Relaxed structures from a DFT study of H at the coincidence interface of Rh(111) with two sheets of graphene

They can include metastable forms and reference structures, such as a clean host or a free molecule. Learned potentials proposed many of the starting structures, and made any amorphous part.

A periodic cell (C64HRh91), relaxed in r2SCAN+rVV10 with the first 45 atoms held:
156
Lattice="9.3746 2.3196 0 -6.6962 6.9589 0 0 0 22.1977" pbc="T T T"
C -3.356 3.497 15.655
C 5.347 3.485 15.655
C 4 3.873 15.656
C 6.356 4.457 15.656
C 3.663 5.233 15.655
C 4.673 6.205 15.656
C 5.68 2.144 15.91
C 3.005 2.914 15.913
C 7.684 4.075 15.913
C -2.361 4.456 15.91
C 2.336 5.615 15.91
C 4.34 7.546 15.913
C 4.676 1.186 16.094
C 3.344 1.572 16.113
C 7.012 1.767 16.105
C -0.698 2.72 16.113
C 8.012 2.727 16.094
C 1.674 3.304 16.094
C -1.03 4.066 16.094
C 1.343 4.65 16.105
C -2.7 5.798 16.105
C -4.032 6.185 16.094
C 2.008 6.963 16.094
C 3.008 7.923 16.113
C 2.346 0.584 16.37
C 0.992 0.979 16.419
C 0.657 2.349 16.37
C 9.347 2.323 16.37
C -0.012 5.023 16.354
C -0.347 6.391 16.391
C -1.7 6.785 16.354
C 0.67 7.366 16.354
Rh 0.968 2.531 18.628
Rh 9.034 2.502 18.628
Rh -0.329 4.842 18.623
Rh -4.348 7.182 18.628
Rh -1.699 7.15 18.623
Rh 0.985 7.182 18.623
Rh -1.703 2.513 18.7
Rh 3.668 2.546 18.7
Rh 6.334 2.536 18.697
Rh -3.027 4.827 18.697
Rh 5.01 4.845 18.724
Rh 2.348 4.853 18.697
Rh 3.69 7.157 18.7
Rh 0.99 0.981 0.805
Rh 3.675 0.979 0.802
Rh -3.029 3.301 0.802
Rh -0.351 3.306 0.802
Rh 2.33 3.301 0.804
Rh 5.009 3.301 0.802
Rh 7.685 3.3 0.804
Rh -4.366 5.618 0.804
Rh -1.688 5.62 0.796
Rh 0.99 5.619 0.797
Rh 3.669 5.617 0.802
Rh -0.348 7.939 0.796
Rh 2.326 7.934 0.802
Rh -1.689 2.525 2.996
Rh 0.987 2.527 2.998
Rh 3.665 2.527 2.997
Rh 6.349 2.525 2.992
Rh 9.027 2.529 2.998
Rh -0.352 4.847 2.994
Rh 2.324 4.847 2.994
Rh 5.007 4.847 2.99
Rh -3.028 4.851 2.993
Rh -4.369 7.169 3.001
Rh -1.689 7.169 2.992
Rh 0.991 7.166 2.993
Rh 3.668 7.168 2.997
Rh -0.354 1.754 5.19
Rh 2.327 1.757 5.19
Rh 5.004 1.759 5.187
Rh -1.691 4.075 5.189
Rh 0.987 4.076 5.191
Rh 3.667 4.079 5.189
Rh 6.343 4.076 5.191
Rh -5.707 6.395 5.19
Rh -3.03 6.396 5.187
Rh -0.353 6.396 5.192
Rh 2.329 6.396 5.192
Rh 5.009 6.395 5.188
Rh 0.986 8.714 5.188
Rh 0.987 0.984 7.351
Rh 3.666 0.983 7.353
Rh -3.031 3.302 7.358
Rh -0.351 3.302 7.351
Rh 2.326 3.303 7.353
Rh 5.004 3.305 7.357
Rh 7.682 3.303 7.355
Rh -4.372 5.622 7.354
Rh -1.692 5.622 7.353
Rh 0.987 5.622 7.359
Rh 3.667 5.624 7.356
Rh -0.355 7.944 7.353
Rh 2.325 7.942 7.351
Rh -1.689 2.528 9.51
Rh 0.983 2.515 9.5
Rh 3.664 2.526 9.508
Rh 6.348 2.528 9.507
Rh 9.026 2.526 9.505
Rh -0.393 4.827 9.525
Rh 2.356 4.826 9.528
Rh -3.035 4.859 9.508
Rh 5.005 4.851 9.522
Rh -4.371 7.175 9.505
Rh -1.703 7.177 9.498
Rh 0.984 7.207 9.523
Rh 3.672 7.178 9.504
H 0.972 5.627 10.393
C 4.975 4.809 12.492
C 5.985 5.778 12.547
C 4.307 2.486 12.631
C -2.05 3.071 12.624
C 6.651 3.065 12.621
C 5.311 3.452 12.553
C 7.657 4.035 12.634
C -3.725 4.811 12.618
C 3.633 5.197 12.588
C 4.306 7.516 12.639
C -0.381 1.33 12.716
C 1.964 1.91 12.731
C 2.967 2.876 12.665
C 2.63 4.231 12.685
C -2.722 5.774 12.748
C -5.403 6.548 12.711
C 3.299 6.55 12.664
C -4.397 7.515 12.721
C 2.632 9.254 12.73
C 0.625 2.297 12.751
C 0.29 3.65 12.816
C -1.049 4.036 12.776
C 1.296 4.617 12.841
C -1.384 5.388 12.838
C 1.964 6.935 12.813
C -3.058 7.127 12.757
C -0.716 7.708 12.833
C -2.053 8.094 12.752
C 1.627 8.288 12.788
C 0.288 8.675 12.765
C 0.961 5.969 12.903
C -0.38 6.356 12.919
Rh 2.323 1.747 20.842
Rh 5.01 1.74 20.831
Rh -0.34 1.751 20.841
Rh -1.677 4.082 20.832
Rh 0.985 4.061 20.822
Rh 3.66 4.065 20.841
Rh 6.36 4.068 20.841
Rh -5.708 6.402 20.842
Rh -3.035 6.404 20.823
Rh -0.349 6.393 20.822
Rh 2.317 6.398 20.831
Rh 5.006 6.405 20.84
Rh 1.005 8.713 20.823

A periodic cell (C64HRh91), relaxed in r2SCAN+rVV10 with the first 45 atoms held:
156
Lattice="9.3746 2.3196 0 -6.6962 6.9589 0 0 0 22.1977" pbc="T T T"
C -3.356 3.497 15.655
C 5.347 3.485 15.655
C 4 3.873 15.656
C 6.356 4.457 15.656
C 3.663 5.233 15.655
C 4.673 6.205 15.656
C 5.68 2.144 15.91
C 3.005 2.914 15.913
C 7.684 4.075 15.913
C -2.361 4.456 15.91
C 2.336 5.615 15.91
C 4.34 7.546 15.913
C 4.676 1.186 16.094
C 3.344 1.572 16.113
C 7.012 1.767 16.105
C -0.698 2.72 16.113
C 8.012 2.727 16.094
C 1.674 3.304 16.094
C -1.03 4.066 16.094
C 1.343 4.65 16.105
C -2.7 5.798 16.105
C -4.032 6.185 16.094
C 2.008 6.963 16.094
C 3.008 7.923 16.113
C 2.346 0.584 16.37
C 0.992 0.979 16.419
C 0.657 2.349 16.37
C 9.347 2.323 16.37
C -0.012 5.023 16.354
C -0.347 6.391 16.391
C -1.7 6.785 16.354
C 0.67 7.366 16.354
Rh 0.968 2.531 18.628
Rh 9.034 2.502 18.628
Rh -0.329 4.842 18.623
Rh -4.348 7.182 18.628
Rh -1.699 7.15 18.623
Rh 0.985 7.182 18.623
Rh -1.703 2.513 18.7
Rh 3.668 2.546 18.7
Rh 6.334 2.536 18.697
Rh -3.027 4.827 18.697
Rh 5.01 4.845 18.724
Rh 2.348 4.853 18.697
Rh 3.69 7.157 18.7
Rh 0.993 0.98 0.805
Rh 3.678 0.979 0.801
Rh -3.027 3.3 0.802
Rh -0.349 3.305 0.801
Rh 2.333 3.3 0.804
Rh 5.013 3.3 0.8
Rh 7.688 3.299 0.804
Rh -4.364 5.618 0.803
Rh -1.686 5.619 0.795
Rh 0.992 5.618 0.794
Rh 3.671 5.616 0.798
Rh -0.345 7.938 0.795
Rh 2.329 7.933 0.802
Rh -1.684 2.524 2.996
Rh 0.991 2.525 2.997
Rh 3.668 2.525 2.995
Rh 6.353 2.524 2.992
Rh 9.03 2.527 2.998
Rh -0.348 4.845 2.991
Rh 2.327 4.846 2.991
Rh 5.011 4.846 2.989
Rh -3.023 4.851 2.992
Rh -4.366 7.168 2.997
Rh -1.686 7.168 2.99
Rh 0.994 7.166 2.99
Rh 3.673 7.169 2.995
Rh -0.348 1.755 5.191
Rh 2.333 1.757 5.19
Rh 5.011 1.756 5.188
Rh -1.687 4.075 5.189
Rh 0.992 4.075 5.187
Rh 3.677 4.077 5.181
Rh 6.349 4.075 5.189
Rh -5.703 6.393 5.19
Rh -3.024 6.394 5.188
Rh -0.347 6.394 5.188
Rh 2.332 6.389 5.181
Rh 5.008 6.396 5.182
Rh 0.991 8.712 5.188
Rh 2.335 3.302 7.346
Rh 2.333 7.937 7.344
Rh 0.993 0.982 7.353
Rh 3.671 0.982 7.352
Rh -3.028 3.302 7.35
Rh -0.346 3.302 7.353
Rh 5.011 3.303 7.356
Rh 7.689 3.302 7.356
Rh -4.365 5.621 7.355
Rh -1.687 5.62 7.354
Rh 0.994 5.62 7.353
Rh 3.673 5.62 7.354
Rh -0.346 7.942 7.354
Rh -1.716 2.549 9.514
Rh 1.023 2.548 9.51
Rh 3.673 2.525 9.506
Rh 6.349 2.518 9.506
Rh 9.035 2.485 9.51
Rh 2.325 4.847 9.503
Rh 5.008 4.844 9.518
Rh -3.027 4.857 9.507
Rh -0.352 4.861 9.503
Rh -4.353 7.168 9.506
Rh -1.683 7.171 9.5
Rh 0.993 7.162 9.498
Rh 3.673 7.164 9.507
H -0.34 1.751 10.392
C 5.08 4.841 12.504
C 3.736 5.23 12.548
C 4.409 2.518 12.632
C -3.287 3.489 12.575
C 5.416 3.484 12.577
C 2.732 4.263 12.631
C -3.623 4.843 12.627
C -4.966 5.231 12.648
C 3.402 6.584 12.627
C 3.068 2.907 12.652
C -1.95 3.101 12.693
C 6.753 3.1 12.695
C -2.62 5.807 12.746
C -1.952 8.127 12.749
C -1.617 1.748 12.755
C 2.066 1.943 12.771
C 0.727 2.329 12.835
C 0.393 3.682 12.82
C -0.947 4.068 12.794
C 1.397 4.649 12.76
C -1.282 5.421 12.809
C 1.062 6.002 12.804
C -5.301 6.58 12.765
C -6.64 6.968 12.825
C 2.065 6.968 12.757
C -2.956 7.16 12.761
C -4.296 7.547 12.765
C -0.614 7.741 12.812
C 1.73 8.321 12.814
C 0.39 8.707 12.795
C -0.28 1.362 12.859
C -0.278 6.388 12.855
Rh 2.325 1.746 20.84
Rh 5.012 1.739 20.831
Rh -0.338 1.75 20.841
Rh -1.675 4.081 20.83
Rh 0.987 4.06 20.822
Rh 3.661 4.064 20.84
Rh 6.362 4.068 20.841
Rh -5.706 6.402 20.841
Rh -3.034 6.403 20.822
Rh -0.347 6.393 20.821
Rh 2.318 6.398 20.831
Rh 5.009 6.405 20.84
Rh 1.006 8.714 20.821

A periodic cell (C64HRh91), relaxed in r2SCAN+rVV10 with the first 45 atoms held:
156
Lattice="9.3746 2.3196 0 -6.6962 6.9589 0 0 0 22.1977" pbc="T T T"
C -3.356 3.497 15.655
C 5.347 3.485 15.655
C 4 3.873 15.656
C 6.356 4.457 15.656
C 3.663 5.233 15.655
C 4.673 6.205 15.656
C 5.68 2.144 15.91
C 3.005 2.914 15.913
C 7.684 4.075 15.913
C -2.361 4.456 15.91
C 2.336 5.615 15.91
C 4.34 7.546 15.913
C 4.676 1.186 16.094
C 3.344 1.572 16.113
C 7.012 1.767 16.105
C -0.698 2.72 16.113
C 8.012 2.727 16.094
C 1.674 3.304 16.094
C -1.03 4.066 16.094
C 1.343 4.65 16.105
C -2.7 5.798 16.105
C -4.032 6.185 16.094
C 2.008 6.963 16.094
C 3.008 7.923 16.113
C 2.346 0.584 16.37
C 0.992 0.979 16.419
C 0.657 2.349 16.37
C 9.347 2.323 16.37
C -0.012 5.023 16.354
C -0.347 6.391 16.391
C -1.7 6.785 16.354
C 0.67 7.366 16.354
Rh 0.968 2.531 18.628
Rh 9.034 2.502 18.628
Rh -0.329 4.842 18.623
Rh -4.348 7.182 18.628
Rh -1.699 7.15 18.623
Rh 0.985 7.182 18.623
Rh -1.703 2.513 18.7
Rh 3.668 2.546 18.7
Rh 6.334 2.536 18.697
Rh -3.027 4.827 18.697
Rh 5.01 4.845 18.724
Rh 2.348 4.853 18.697
Rh 3.69 7.157 18.7
Rh 0.992 0.979 0.806
Rh 3.676 0.978 0.801
Rh -3.028 3.299 0.802
Rh -0.35 3.304 0.801
Rh 2.332 3.299 0.804
Rh 5.011 3.299 0.801
Rh 7.687 3.298 0.804
Rh -4.365 5.617 0.804
Rh -1.687 5.618 0.795
Rh 0.991 5.617 0.795
Rh 3.67 5.615 0.801
Rh -0.347 7.937 0.796
Rh 2.328 7.932 0.801
Rh -1.685 2.522 2.996
Rh 0.99 2.523 2.999
Rh 3.665 2.524 2.996
Rh 6.35 2.522 2.992
Rh 9.029 2.526 2.999
Rh -3.025 4.849 2.993
Rh -0.35 4.844 2.99
Rh 2.326 4.845 2.992
Rh 5.009 4.845 2.993
Rh -4.368 7.167 2.998
Rh -1.688 7.166 2.991
Rh 0.993 7.164 2.99
Rh 3.67 7.168 2.995
Rh -0.352 1.753 5.193
Rh 2.331 1.756 5.193
Rh 5.011 1.755 5.187
Rh -1.691 4.074 5.186
Rh 0.989 4.074 5.186
Rh 3.67 4.074 5.188
Rh 6.345 4.073 5.187
Rh -5.705 6.39 5.193
Rh -3.026 6.393 5.187
Rh -0.349 6.392 5.188
Rh 2.33 6.389 5.186
Rh 5.009 6.39 5.187
Rh 0.99 8.711 5.186
Rh 3.669 0.981 7.349
Rh -0.351 3.299 7.348
Rh 2.33 7.937 7.348
Rh 0.99 0.979 7.354
Rh -3.028 3.298 7.358
Rh 2.33 3.298 7.352
Rh 5.007 3.301 7.357
Rh 7.687 3.3 7.351
Rh -4.369 5.618 7.352
Rh -1.691 5.619 7.353
Rh 0.991 5.617 7.353
Rh 3.67 5.618 7.358
Rh -0.348 7.94 7.353
Rh -1.697 2.53 9.503
Rh 3.678 2.53 9.504
Rh 6.355 2.522 9.505
Rh 8.995 2.498 9.521
Rh 0.981 2.564 9.522
Rh -0.358 4.846 9.5
Rh 2.322 4.838 9.507
Rh 5.008 4.845 9.524
Rh -3.03 4.853 9.507
Rh -4.329 7.152 9.521
Rh -1.684 7.17 9.499
Rh 0.991 7.156 9.5
Rh 3.667 7.153 9.504
H 0.991 0.977 10.389
C 5.033 4.884 12.492
C 4.362 2.56 12.642
C -1.995 3.145 12.647
C 6.707 3.141 12.649
C -3.334 3.533 12.561
C 5.368 3.526 12.558
C 2.686 4.305 12.637
C 3.689 5.272 12.554
C 3.356 6.626 12.644
C -1.662 1.79 12.683
C 3.022 2.949 12.674
C -3.67 4.886 12.65
C -5.012 5.273 12.686
C 0.01 0.051 12.823
C 2.354 0.631 12.821
C 4.698 1.211 12.767
C -0.326 1.405 12.808
C 7.04 1.791 12.77
C 2.02 1.985 12.802
C 0.68 2.371 12.815
C 0.346 3.725 12.796
C -0.994 4.111 12.765
C 1.35 4.692 12.759
C -1.329 5.463 12.81
C -2.667 5.849 12.772
C 1.015 6.044 12.804
C -5.347 6.622 12.811
C 2.019 7.011 12.764
C -3.002 7.202 12.805
C -0.66 7.783 12.81
C 1.683 8.363 12.805
C -0.324 6.43 12.856
Rh 2.324 1.746 20.84
Rh 5.011 1.738 20.831
Rh -0.339 1.75 20.841
Rh -1.676 4.081 20.831
Rh 0.986 4.059 20.822
Rh 3.661 4.064 20.841
Rh 6.361 4.068 20.841
Rh -5.707 6.401 20.841
Rh -3.035 6.403 20.822
Rh -0.348 6.392 20.822
Rh 2.318 6.397 20.831
Rh 5.007 6.404 20.841
Rh 1.005 8.713 20.822

A periodic cell (C64HRh90), relaxed in r2SCAN+rVV10 with the first 45 atoms held:
155
Lattice="9.3746 2.3196 0 -6.6962 6.9589 0 0 0 22.1977" pbc="T T T"
C -3.356 3.497 15.655
C 5.347 3.485 15.655
C 4 3.873 15.656
C 6.356 4.457 15.656
C 3.663 5.233 15.655
C 4.673 6.205 15.656
C 5.68 2.144 15.91
C 3.005 2.914 15.913
C 7.684 4.075 15.913
C -2.361 4.456 15.91
C 2.336 5.615 15.91
C 4.34 7.546 15.913
C 4.676 1.186 16.094
C 3.344 1.572 16.113
C 7.012 1.767 16.105
C -0.698 2.72 16.113
C 8.012 2.727 16.094
C 1.674 3.304 16.094
C -1.03 4.066 16.094
C 1.343 4.65 16.105
C -2.7 5.798 16.105
C -4.032 6.185 16.094
C 2.008 6.963 16.094
C 3.008 7.923 16.113
C 2.346 0.584 16.37
C 0.992 0.979 16.419
C 0.657 2.349 16.37
C 9.347 2.323 16.37
C -0.012 5.023 16.354
C -0.347 6.391 16.391
C -1.7 6.785 16.354
C 0.67 7.366 16.354
Rh 0.968 2.531 18.628
Rh 9.034 2.502 18.628
Rh -0.329 4.842 18.623
Rh -4.348 7.182 18.628
Rh -1.699 7.15 18.623
Rh 0.985 7.182 18.623
Rh -1.703 2.513 18.7
Rh 3.668 2.546 18.7
Rh 6.334 2.536 18.697
Rh -3.027 4.827 18.697
Rh 5.01 4.845 18.724
Rh 2.348 4.853 18.697
Rh 3.69 7.157 18.7
Rh 0.992 0.981 0.811
Rh 3.677 0.978 0.813
Rh -3.031 3.3 0.809
Rh -0.351 3.304 0.807
Rh 2.332 3.3 0.809
Rh 5.011 3.3 0.807
Rh 7.686 3.298 0.81
Rh -4.365 5.619 0.816
Rh -1.689 5.617 0.808
Rh 0.991 5.616 0.802
Rh 3.669 5.616 0.807
Rh -0.347 7.935 0.803
Rh 2.327 7.933 0.807
Rh -1.688 2.524 3.005
Rh 0.988 2.526 3.006
Rh 3.667 2.527 3.006
Rh 6.349 2.524 3
Rh 9.027 2.527 3.005
Rh -3.035 4.847 3.011
Rh -0.35 4.843 3
Rh 2.325 4.845 3.008
Rh 5.006 4.845 2.999
Rh -4.367 7.174 3.019
Rh -1.682 7.164 3.009
Rh 0.994 7.164 3
Rh 3.668 7.167 3.003
Rh -0.352 1.754 5.2
Rh 2.327 1.756 5.2
Rh 5.004 1.76 5.2
Rh -1.689 4.072 5.203
Rh 0.991 4.077 5.203
Rh 3.663 4.078 5.206
Rh 6.34 4.075 5.203
Rh -5.708 6.389 5.202
Rh -3.03 6.394 5.209
Rh -0.355 6.395 5.197
Rh 2.33 6.389 5.205
Rh 5.008 6.392 5.2
Rh 0.987 8.71 5.199
Rh 0.992 0.983 7.355
Rh 3.666 0.986 7.366
Rh -3.038 3.301 7.37
Rh -0.338 3.308 7.361
Rh 2.326 3.335 7.411
Rh 4.99 3.307 7.375
Rh 7.682 3.301 7.362
Rh -4.372 5.615 7.366
Rh -1.688 5.62 7.36
Rh 1.014 5.609 7.391
Rh 3.641 5.598 7.415
Rh -0.353 7.939 7.359
Rh 2.332 7.924 7.361
Rh -1.691 2.531 9.519
Rh 0.972 2.512 9.492
Rh 3.66 2.508 9.509
Rh 6.346 2.517 9.524
Rh 9.034 2.526 9.509
Rh -0.372 4.819 9.511
Rh 5.01 4.837 9.527
Rh -3.029 4.853 9.522
Rh -4.376 7.167 9.515
Rh -1.681 7.174 9.51
Rh 1.019 7.2 9.51
Rh 3.684 7.169 9.507
H 1.064 5.574 10.115
C 5.051 4.709 12.408
C 5.388 3.352 12.506
C 3.706 5.098 12.471
C 6.06 5.679 12.489
C 3.372 6.452 12.548
C 4.383 2.386 12.578
C 3.041 2.777 12.579
C -1.977 2.972 12.59
C 6.725 2.967 12.607
C 7.731 3.936 12.621
C 2.704 4.133 12.578
C -3.65 4.712 12.554
C 4.38 7.419 12.558
C -0.307 1.231 12.697
C 2.038 1.811 12.67
C 0.699 2.198 12.701
C 0.366 3.552 12.743
C -0.975 3.937 12.728
C 1.372 4.518 12.731
C -2.648 5.675 12.705
C -5.329 6.449 12.659
C 2.038 6.835 12.715
C -2.983 7.028 12.716
C -4.323 7.415 12.672
C -1.979 7.996 12.719
C 1.702 8.189 12.743
C 0.362 8.576 12.747
C 2.706 9.155 12.697
C -1.31 5.289 12.79
C 1.036 5.869 12.804
C -0.641 7.609 12.803
C -0.304 6.256 12.862
Rh -0.34 1.75 20.845
Rh 2.324 1.746 20.843
Rh 5.011 1.738 20.836
Rh -1.678 4.082 20.837
Rh 0.985 4.06 20.825
Rh 3.66 4.064 20.844
Rh 6.36 4.068 20.845
Rh -5.706 6.401 20.847
Rh -3.034 6.403 20.83
Rh -0.349 6.393 20.825
Rh 2.317 6.397 20.835
Rh 5.007 6.405 20.841
Rh 1.004 8.713 20.827

A periodic cell (C64Rh91), relaxed in r2SCAN+rVV10 with the first 45 atoms held:
155
Lattice="9.3746 2.3196 0 -6.6962 6.9589 0 0 0 22.1977" pbc="T T T"
C -3.356 3.497 15.655
C 5.347 3.485 15.655
C 4 3.873 15.656
C 6.356 4.457 15.656
C 3.663 5.233 15.655
C 4.673 6.205 15.656
C 5.68 2.144 15.91
C 3.005 2.914 15.913
C 7.684 4.075 15.913
C -2.361 4.456 15.91
C 2.336 5.615 15.91
C 4.34 7.546 15.913
C 4.676 1.186 16.094
C 3.344 1.572 16.113
C 7.012 1.767 16.105
C -0.698 2.72 16.113
C 8.012 2.727 16.094
C 1.674 3.304 16.094
C -1.03 4.066 16.094
C 1.343 4.65 16.105
C -2.7 5.798 16.105
C -4.032 6.185 16.094
C 2.008 6.963 16.094
C 3.008 7.923 16.113
C 2.346 0.584 16.37
C 0.992 0.979 16.419
C 0.657 2.349 16.37
C 9.347 2.323 16.37
C -0.012 5.023 16.354
C -0.347 6.391 16.391
C -1.7 6.785 16.354
C 0.67 7.366 16.354
Rh 0.968 2.531 18.628
Rh 9.034 2.502 18.628
Rh -0.329 4.842 18.623
Rh -4.348 7.182 18.628
Rh -1.699 7.15 18.623
Rh 0.985 7.182 18.623
Rh -1.703 2.513 18.7
Rh 3.668 2.546 18.7
Rh 6.334 2.536 18.697
Rh -3.027 4.827 18.697
Rh 5.01 4.845 18.724
Rh 2.348 4.853 18.697
Rh 3.69 7.157 18.7
Rh 0.992 0.979 0.809
Rh 3.676 0.978 0.805
Rh -3.028 3.299 0.805
Rh -0.35 3.304 0.805
Rh 2.332 3.299 0.808
Rh 5.011 3.3 0.805
Rh 7.686 3.299 0.808
Rh -4.365 5.616 0.808
Rh -1.687 5.618 0.799
Rh 0.991 5.617 0.799
Rh 3.67 5.615 0.805
Rh -0.347 7.937 0.8
Rh 2.327 7.932 0.805
Rh -1.686 2.523 3.002
Rh 0.99 2.524 3.003
Rh 3.667 2.526 3.002
Rh 6.351 2.523 2.998
Rh 9.029 2.525 3.003
Rh -3.025 4.849 2.998
Rh -0.35 4.844 2.997
Rh 2.327 4.844 2.998
Rh 5.009 4.845 2.996
Rh -4.367 7.167 3.003
Rh -1.688 7.167 2.997
Rh 0.993 7.164 2.997
Rh 3.671 7.167 3.002
Rh -0.35 1.753 5.198
Rh 2.33 1.755 5.198
Rh 5.008 1.755 5.197
Rh -1.689 4.073 5.196
Rh 0.99 4.075 5.195
Rh 3.67 4.075 5.197
Rh 6.346 4.073 5.197
Rh -5.704 6.391 5.198
Rh -3.026 6.392 5.196
Rh -0.348 6.393 5.196
Rh 2.331 6.392 5.196
Rh 5.009 6.391 5.197
Rh 0.99 8.711 5.196
Rh 0.99 0.98 7.359
Rh 3.669 0.98 7.361
Rh -3.028 3.299 7.367
Rh -0.348 3.299 7.361
Rh 2.33 3.299 7.363
Rh 5.008 3.301 7.367
Rh 7.687 3.301 7.363
Rh -4.368 5.619 7.364
Rh -1.69 5.618 7.364
Rh 0.992 5.618 7.363
Rh 3.67 5.618 7.367
Rh -0.349 7.94 7.363
Rh 2.329 7.939 7.361
Rh -1.685 2.526 9.518
Rh 0.985 2.523 9.513
Rh 3.669 2.523 9.518
Rh 6.357 2.521 9.514
Rh 9.03 2.521 9.512
Rh -0.355 4.846 9.51
Rh 2.321 4.839 9.516
Rh 5.009 4.845 9.533
Rh -3.03 4.854 9.517
Rh -4.367 7.17 9.513
Rh -1.686 7.168 9.509
Rh 0.99 7.159 9.509
Rh 3.665 7.165 9.518
C -3.311 3.548 12.547
C 5.391 3.541 12.546
C 5.056 4.898 12.478
C 3.713 5.287 12.539
C -1.639 1.805 12.633
C 4.386 2.575 12.617
C 3.046 2.965 12.622
C -1.973 3.16 12.62
C 6.729 3.156 12.623
C 2.709 4.321 12.607
C -3.646 4.9 12.622
C -4.988 5.287 12.633
C 3.379 6.64 12.614
C 0.033 0.066 12.722
C 2.378 0.645 12.721
C 4.721 1.226 12.746
C -0.302 1.42 12.708
C 7.063 1.806 12.748
C 2.043 1.999 12.702
C 0.704 2.387 12.714
C 0.369 3.74 12.748
C -0.97 4.126 12.741
C 1.374 4.707 12.733
C -2.644 5.864 12.749
C -5.323 6.638 12.71
C 2.042 7.025 12.74
C -1.305 5.478 12.803
C 1.039 6.059 12.796
C -2.979 7.217 12.759
C -0.637 7.799 12.806
C 1.706 8.378 12.757
C -0.301 6.445 12.854
Rh -0.339 1.75 20.843
Rh 2.324 1.747 20.843
Rh 5.011 1.739 20.833
Rh -1.676 4.081 20.833
Rh 0.986 4.06 20.824
Rh 3.661 4.064 20.842
Rh 6.361 4.067 20.843
Rh -5.707 6.402 20.844
Rh -3.034 6.403 20.824
Rh -0.348 6.392 20.824
Rh 2.318 6.397 20.833
Rh 5.007 6.404 20.842
Rh 1.005 8.713 20.824

A slab (C64HRh91), relaxed in r2SCAN+rVV10 with the first 45 atoms held:
156
Lattice="9.3746 2.3196 0 -6.6962 6.9589 0 0 0 32.23" pbc="T T F"
C -3.356 3.497 9.67
C 5.347 3.485 9.67
C 4 3.873 9.671
C 6.356 4.457 9.671
C 3.663 5.233 9.67
C 4.673 6.205 9.671
C 5.68 2.144 9.925
C 3.005 2.914 9.928
C 7.684 4.075 9.928
C -2.361 4.456 9.925
C 2.336 5.615 9.925
C 4.34 7.546 9.928
C 4.676 1.186 10.109
C 3.344 1.572 10.128
C 7.012 1.767 10.12
C -0.698 2.72 10.128
C 8.012 2.727 10.109
C 1.674 3.304 10.109
C -1.03 4.066 10.109
C 1.343 4.65 10.12
C -2.7 5.798 10.12
C -4.032 6.185 10.109
C 2.008 6.963 10.109
C 3.008 7.923 10.128
C 2.346 0.584 10.385
C 0.992 0.979 10.434
C 0.657 2.349 10.385
C 9.347 2.323 10.385
C -0.012 5.023 10.369
C -0.347 6.391 10.406
C -1.7 6.785 10.369
C 0.67 7.366 10.369
Rh 0.968 2.531 12.643
Rh 9.034 2.502 12.643
Rh -0.329 4.842 12.638
Rh -4.348 7.182 12.643
Rh -1.699 7.15 12.638
Rh 0.985 7.182 12.638
Rh -1.703 2.513 12.715
Rh 3.668 2.546 12.715
Rh 6.334 2.536 12.712
Rh -3.027 4.827 12.712
Rh 5.01 4.845 12.739
Rh 2.348 4.853 12.712
Rh 3.69 7.157 12.715
C 5.269 3.443 6.542
C 4.934 4.797 6.51
C 3.594 5.183 6.549
C 5.939 5.764 6.533
C 4.264 2.477 6.602
C 2.925 2.864 6.625
C -2.096 3.057 6.58
C 6.608 3.057 6.586
C 7.613 4.023 6.599
C 2.59 4.217 6.606
C -3.771 4.797 6.588
C 3.26 6.537 6.598
C 4.264 7.503 6.612
C -0.424 1.317 6.669
C 1.921 1.898 6.686
C 0.581 2.284 6.687
C 0.247 3.637 6.681
C -1.093 4.023 6.654
C 1.252 4.603 6.671
C -1.428 5.376 6.681
C -2.767 5.762 6.658
C 0.917 5.956 6.692
C -0.423 6.343 6.713
C -5.445 6.536 6.677
C 1.922 6.923 6.666
C -3.101 7.116 6.685
C -4.441 7.503 6.692
C -0.758 7.697 6.687
C -2.097 8.083 6.668
C 1.586 8.276 6.679
C 0.246 8.663 6.659
C 2.59 9.242 6.682
Rh 5.012 1.739 14.85
Rh -1.675 4.08 14.85
Rh 0.986 4.06 14.841
Rh -3.033 6.402 14.841
Rh -0.347 6.391 14.841
Rh 2.319 6.397 14.85
Rh 1.006 8.712 14.841
Rh -0.338 1.749 14.861
Rh 2.325 1.746 14.86
Rh 3.661 4.064 14.86
Rh 6.361 4.068 14.86
Rh -5.706 6.4 14.86
Rh 5.007 6.404 14.86
Rh 0.992 0.979 17.024
Rh 3.676 0.978 17.023
Rh -3.028 3.3 17.021
Rh -0.35 3.304 17.023
Rh 2.332 3.3 17.024
Rh 5.011 3.3 17.022
Rh 7.686 3.299 17.024
Rh -4.365 5.617 17.024
Rh -1.687 5.619 17.015
Rh 0.992 5.618 17.015
Rh 3.67 5.617 17.021
Rh -0.348 7.938 17.015
Rh 2.327 7.934 17.023
Rh -1.685 2.525 19.22
Rh 0.992 2.525 19.222
Rh 3.669 2.526 19.22
Rh 6.352 2.522 19.215
Rh 9.029 2.527 19.222
Rh -0.348 4.845 19.215
Rh 2.327 4.845 19.215
Rh 5.01 4.846 19.211
Rh -3.023 4.85 19.215
Rh -4.365 7.166 19.223
Rh -1.686 7.167 19.215
Rh 0.994 7.164 19.215
Rh 3.671 7.167 19.22
Rh -0.348 1.75 21.413
Rh 2.33 1.757 21.413
Rh 5.011 1.753 21.415
Rh -1.685 4.073 21.415
Rh 0.992 4.075 21.416
Rh 3.672 4.074 21.413
Rh 6.349 4.072 21.413
Rh -5.699 6.393 21.413
Rh -3.022 6.392 21.416
Rh -0.346 6.393 21.414
Rh 2.333 6.393 21.415
Rh 5.012 6.391 21.413
Rh 0.992 8.71 21.416
Rh 0.993 0.98 23.583
Rh 3.674 0.978 23.584
Rh -3.024 3.301 23.583
Rh -0.345 3.303 23.585
Rh 2.333 3.301 23.585
Rh 5.011 3.298 23.583
Rh 7.688 3.3 23.586
Rh -4.363 5.619 23.585
Rh -1.683 5.62 23.594
Rh 0.992 5.621 23.595
Rh 3.67 5.62 23.582
Rh -0.347 7.937 23.594
Rh 2.329 7.938 23.585
Rh -1.688 2.526 25.733
Rh 0.997 2.525 25.732
Rh 3.671 2.529 25.733
Rh 6.348 2.541 25.736
Rh 9.028 2.533 25.733
Rh -3.037 4.838 25.736
Rh 2.344 4.841 25.736
Rh 5.009 4.847 25.732
Rh -4.37 7.164 25.732
Rh 3.673 7.166 25.733
Rh -0.346 4.815 25.761
Rh -1.715 7.18 25.76
Rh 1.019 7.184 25.761
H -0.346 6.396 26.72
